Relaxed point defects in CaGe2 (P-3m1)

Each is one defect in a periodic cell, named by the atoms that it adds and removes. Nearby atoms may have rearranged, and its site needn't be the most stable one. Unless it was free, the lattice is the bulk crystal's, which may come from another functional.

One Ca vacancy (Ca17Ge36), relaxed in r2SCAN:
53
Lattice="12.0338 0 0 -6.0169 10.4216 0 24.0676 13.8954 9.9047" pbc="T T T"
Ca 3.97 0 0
Ca 8.064 0 0
Ca -1.985 3.438 0
Ca 1.985 3.438 0
Ca 0 6.948 0.005
Ca -4.032 6.984 0
Ca 4.032 6.984 0
Ge 4.056 9.289 1.919
Ge 7.978 9.289 1.919
Ge 6.017 12.686 1.919
Ge 6.017 5.794 1.969
Ge 10.036 5.794 1.983
Ge 14.032 5.794 1.983
Ge 12.034 9.255 1.983
Ge 2.009 12.735 1.969
Ge 10.025 12.735 1.969
Ge 8.022 4.631 2.983
Ge 12.034 4.603 2.995
Ge 16.046 4.631 2.983
Ge 6.017 8.113 2.982
Ge 10.003 8.12 2.995
Ge 14.065 8.12 2.995
Ge 4.018 11.576 2.982
Ge 8.016 11.576 2.982
Ge 12.034 11.581 2.983
Ca 18.051 10.422 4.936
Ca 12.034 6.948 4.952
Ca 16.048 6.948 4.952
Ca 20.053 6.948 4.952
Ca 10.027 10.424 4.952
Ca 14.041 10.424 4.952
Ca 8.024 13.893 4.952
Ca 12.034 13.895 4.968
Ca 16.044 13.893 4.952
Ge 18.051 12.736 6.921
Ge 22.069 12.741 6.923
Ge 26.066 12.741 6.923
Ge 16.02 16.197 6.91
Ge 20.082 16.197 6.91
Ge 24.068 16.203 6.923
Ge 14.038 19.686 6.921
Ge 18.051 19.714 6.91
Ge 22.063 19.686 6.921
Ge 20.06 11.581 7.936
Ge 28.075 11.581 7.936
Ge 18.051 15.062 7.922
Ge 16.053 18.523 7.922
Ge 20.049 18.523 7.922
Ge 24.068 18.523 7.936
Ge 24.068 11.631 7.986
Ge 22.106 15.028 7.986
Ge 26.029 15.028 7.986
Ca 30.084 17.369 9.9

One Ge vacancy (Ca18Ge35), relaxed in r2SCAN:
53
Lattice="12.0338 0 0 -6.0169 10.4216 0 24.0676 13.8954 9.9047" pbc="T T T"
Ca 6.017 3.452 0.027
Ca 3.993 6.959 0.027
Ca 8.041 6.959 0.027
Ca 0 6.91 0.057
Ca -2.038 10.44 0.057
Ca 2.038 10.44 0.057
Ca 1.963 3.449 0.194
Ca 10.071 3.449 0.194
Ca 6.017 10.471 0.194
Ge 6.017 5.79 1.955
Ge 10.045 5.814 2.033
Ge 14.022 5.814 2.033
Ge 3.982 9.266 2.033
Ge 8.052 9.266 2.033
Ge 12.034 9.264 2.03
Ge 1.994 12.711 2.033
Ge 10.04 12.711 2.033
Ge 12.034 4.368 2.658
Ge 4.24 11.712 2.658
Ge 7.794 11.712 2.658
Ge 8.006 4.641 2.985
Ge 16.062 4.641 2.985
Ge 6.017 8.086 2.985
Ge 10.013 8.097 3.038
Ge 14.055 8.097 3.038
Ge 12.034 11.597 3.038
Ca 12.034 6.827 4.821
Ca 9.924 10.482 4.821
Ca 14.144 10.482 4.821
Ca 18.051 10.458 4.832
Ca 7.991 13.877 4.832
Ca 16.077 13.877 4.832
Ca 12.034 13.895 4.995
Ca 10.027 17.37 4.995
Ca 14.04 17.37 4.995
Ge 18.051 12.737 6.899
Ge 22.048 12.738 6.925
Ge 26.088 12.738 6.925
Ge 16.051 16.198 6.925
Ge 20.05 16.198 6.925
Ge 14.031 19.697 6.925
Ge 18.051 19.685 6.882
Ge 22.07 19.697 6.925
Ge 24.068 16.211 6.95
Ge 20.037 11.591 7.952
Ge 24.068 11.591 7.951
Ge 28.098 11.591 7.952
Ge 18.051 15.031 7.952
Ge 22.064 15.054 7.968
Ge 26.071 15.054 7.968
Ge 16.035 18.521 7.951
Ge 20.066 18.521 7.951
Ge 24.068 18.525 7.968
